Relaxed structures: P4/nmm NaMgAs(001) on I-42d MgGeAs2(001)

2 cells of NaMgAs(001) on 1 of MgGeAs2(001), with [1-10] along [100]; the film is strained by −3.7% and −3.7% in the plane and +2.2% along its normal. The learned potential PET-MAD placed the film on the substrate, for up to three pairs of terminations. DFT then relaxed up to 6 Å on each side of the interface, with the rest of the substrate held and the rest of the film rigid, and the same atoms of each slab alone.

The interface (28 As, 8 Ge, 20 Mg and 12 Na atoms), relaxed in r2SCAN+rVV10:
68
Lattice="5.9442 0 0 0 5.9442 0 0 0 56" pbc="T T F"
As 3.683 4.065 6.64
Mg 5.734 3.307 7.984
Ge 3.319 5.505 8.35
As 4.549 1.358 9.424
As 1.437 4.604 9.533
Ge 0.002 0.025 10.935
Mg 2.975 2.927 10.861
As 1.339 1.486 12.29
As 4.605 4.458 12.29
Mg 2.972 0 13.674
Ge 0 2.972 13.674
As 4.458 1.633 15.058
As 1.486 4.311 15.058
Mg 0 0 16.442
Ge 2.972 2.972 16.442
As 1.633 1.486 17.825
As 4.311 4.458 17.825
Ge 2.972 0 19.209
Mg 0 2.972 19.209
As 4.458 1.339 20.593
As 1.486 4.605 20.593
Ge 0 0 21.977
Mg 2.972 2.972 21.977
As 1.353 1.514 23.307
As 4.596 4.446 23.393
Mg 2.927 0.046 24.721
Ge 0.03 2.935 24.745
As 1.38 4.439 26.14
As 4.466 1.613 26.156
Ge 3.272 3.389 27.32
Mg 5.327 5.448 27.639
As 2.019 1.717 28.643
Na 5.198 2.359 29.402
Na 2.426 4.992 29.598
As 5.444 5.248 30.722
As 2.48 2.263 30.977
Mg 3.983 0.74 32.413
Mg 0.96 0.752 32.42
Mg 0.943 3.765 32.407
Mg 3.989 3.768 32.407
As 5.427 2.257 34.033
As 2.469 5.207 34.023
Na 2.464 2.249 35.075
Na 5.436 5.221 35.075
Na 5.437 2.251 37.028
Na 2.465 5.223 37.028
As 2.466 2.249 38.066
As 5.438 5.221 38.066
Mg 0.979 0.765 39.672
Mg 3.951 0.765 39.67
Mg 0.979 3.737 39.67
Mg 3.951 3.737 39.672
As 5.438 2.249 41.274
As 2.465 5.221 41.274
Na 2.464 2.249 42.313
Na 5.436 5.221 42.313
Na 5.437 2.251 44.265
Na 2.465 5.223 44.265
As 2.459 2.251 45.269
As 5.431 5.223 45.269
Mg 0.969 0.766 46.865
Mg 3.939 0.764 46.865
Mg 0.967 3.736 46.865
Mg 3.942 3.738 46.865
As 5.426 2.253 48.483
As 2.454 5.225 48.483
Na 2.455 2.256 49.427
Na 5.427 5.228 49.427

The strained slab of P4/nmm NaMgAs(001) alone (12 As, 12 Mg and 12 Na atoms), relaxed in r2SCAN+rVV10:
36
Lattice="5.9442 0 0 0 5.9442 0 0 0 33.6" pbc="T T F"
Na 5.429 2.224 6.989
Na 2.457 5.196 6.989
As 2.457 2.222 7.939
As 5.429 5.194 7.939
Mg 0.971 0.736 9.565
Mg 3.943 0.736 9.565
Mg 0.971 3.708 9.565
Mg 3.943 3.708 9.565
As 5.429 2.222 11.168
As 2.457 5.194 11.168
Na 2.458 2.22 12.199
Na 5.43 5.192 12.199
Na 5.43 2.222 14.151
Na 2.458 5.194 14.151
As 2.459 2.221 15.19
As 5.431 5.193 15.19
Mg 0.972 0.736 16.795
Mg 3.945 0.736 16.794
Mg 0.973 3.708 16.794
Mg 3.944 3.708 16.795
As 5.431 2.221 18.398
As 2.459 5.193 18.398
Na 2.458 2.22 19.436
Na 5.43 5.192 19.436
Na 5.43 2.222 21.389
Na 2.458 5.194 21.389
As 2.453 2.222 22.392
As 5.425 5.194 22.392
Mg 0.963 0.738 23.988
Mg 3.932 0.736 23.989
Mg 0.96 3.708 23.989
Mg 3.935 3.71 23.988
As 5.42 2.224 25.607
As 2.448 5.196 25.607
Na 2.449 2.227 26.551
Na 5.421 5.199 26.551
